Relaxed structures: TiN(001) on TaC(001) (rock salt structure)

The metal film is strained to fit the substrate, and the learned potential PET-MAD placed it. DFT then relaxed the substrate's upper half and the film's two nearest planes, with the rest of the film rigid.

The substrate's slab alone (32 C and 32 Ta atoms), relaxed in r2SCAN+rVV10:
64
Lattice="6.2993 6.2993 0 -6.2993 6.2993 0 0 0 26.9722" pbc="T T F"
C 1.574 1.574 5.5
C -1.576 4.724 5.5
C 1.574 4.723 5.5
C 4.723 4.724 5.5
C -1.576 7.873 5.5
C 1.574 7.873 5.5
C 4.723 7.873 5.5
C 1.574 11.023 5.5
Ta -0.001 3.149 5.703
Ta 3.149 3.149 5.703
Ta -3.15 6.298 5.703
Ta -0.001 6.298 5.703
Ta 3.149 6.298 5.703
Ta 6.298 6.298 5.703
Ta -0.001 9.448 5.703
Ta 3.149 9.448 5.703
C 0 0 7.799
Ta -1.575 1.575 7.799
Ta 1.575 1.575 7.799
C -3.15 3.15 7.799
C 0 3.15 7.799
C 3.15 3.15 7.799
Ta -4.725 4.724 7.799
Ta -1.575 4.724 7.799
Ta 1.575 4.724 7.799
Ta 4.724 4.724 7.799
C -3.15 6.299 7.799
C 0 6.299 7.799
C 3.15 6.299 7.799
Ta -1.575 7.874 7.799
Ta 1.575 7.874 7.799
C 0 9.449 7.799
Ta 0 0.001 9.922
Ta -3.15 3.15 9.922
Ta 0 3.15 9.922
Ta 3.15 3.15 9.922
Ta -3.15 6.3 9.922
Ta 0 6.3 9.922
Ta 3.15 6.3 9.922
Ta 0 9.45 9.922
C -1.575 1.576 10.063
C 1.575 1.576 10.063
C -4.725 4.725 10.063
C -1.575 4.725 10.063
C 1.575 4.725 10.063
C 4.724 4.725 10.063
C -1.575 7.875 10.063
C 1.575 7.875 10.063
Ta -1.575 1.576 12.101
Ta 1.575 1.576 12.101
Ta -4.724 4.725 12.101
Ta -1.575 4.725 12.101
Ta 1.575 4.725 12.101
Ta 4.725 4.725 12.101
Ta -1.575 7.875 12.101
Ta 1.575 7.875 12.101
C 0 0.001 12.293
C -3.15 3.15 12.293
C 0 3.15 12.293
C 3.15 3.15 12.293
C -3.15 6.3 12.293
C 0 6.3 12.293
C 3.15 6.3 12.293
C 0 9.45 12.293

The strained film alone (36 N and 36 Ti atoms), relaxed in r2SCAN+rVV10:
72
Lattice="6.2993 6.2993 0 -6.2993 6.2993 0 0 0 26.9722" pbc="T T F"
N 1.326 2.451 14.521
N -0.774 4.551 14.521
N 3.425 4.551 14.521
N -2.874 6.651 14.521
N 1.326 6.651 14.521
N 5.525 6.651 14.521
N -0.774 8.751 14.521
N 3.425 8.751 14.521
N 1.326 10.85 14.521
Ti -0.774 2.451 14.68
Ti -2.874 4.551 14.68
Ti 1.326 4.551 14.68
Ti -4.973 6.651 14.68
Ti -0.774 6.651 14.68
Ti 3.426 6.651 14.68
Ti -2.874 8.751 14.68
Ti 1.326 8.751 14.68
Ti -0.774 10.85 14.68
N -0.774 2.452 16.678
Ti 1.326 2.452 16.691
N -2.874 4.551 16.678
Ti -0.774 4.551 16.691
N 1.326 4.551 16.678
Ti 3.425 4.551 16.691
N -4.973 6.651 16.678
Ti -2.874 6.651 16.691
N -0.774 6.651 16.678
Ti 1.326 6.651 16.691
N 3.425 6.651 16.678
Ti 5.525 6.651 16.691
N -2.874 8.751 16.678
Ti -0.774 8.751 16.691
N 1.326 8.751 16.678
Ti 3.425 8.751 16.691
N -0.774 10.851 16.678
Ti 1.326 10.851 16.691
Ti -0.775 2.451 18.806
N 1.325 2.451 18.806
Ti -2.874 4.551 18.806
N -0.775 4.551 18.806
Ti 1.325 4.551 18.806
N 3.425 4.551 18.806
Ti -4.974 6.65 18.806
N -2.874 6.65 18.806
Ti -0.775 6.65 18.806
N 1.325 6.65 18.806
Ti 3.425 6.65 18.806
N 5.525 6.65 18.806
Ti -2.874 8.75 18.806
N -0.775 8.75 18.806
Ti 1.325 8.75 18.806
N 3.425 8.75 18.806
Ti -0.775 10.85 18.806
N 1.325 10.85 18.806
N -0.775 2.451 20.918
Ti 1.325 2.451 20.918
N -2.874 4.551 20.918
Ti -0.775 4.551 20.918
N 1.325 4.551 20.918
Ti 3.425 4.551 20.918
N -4.974 6.65 20.918
Ti -2.874 6.65 20.918
N -0.775 6.65 20.918
Ti 1.325 6.65 20.918
N 3.425 6.65 20.918
Ti 5.525 6.65 20.918
N -2.874 8.75 20.918
Ti -0.775 8.75 20.918
N 1.325 8.75 20.918
Ti 3.425 8.75 20.918
N -0.775 10.85 20.918
Ti 1.325 10.85 20.918
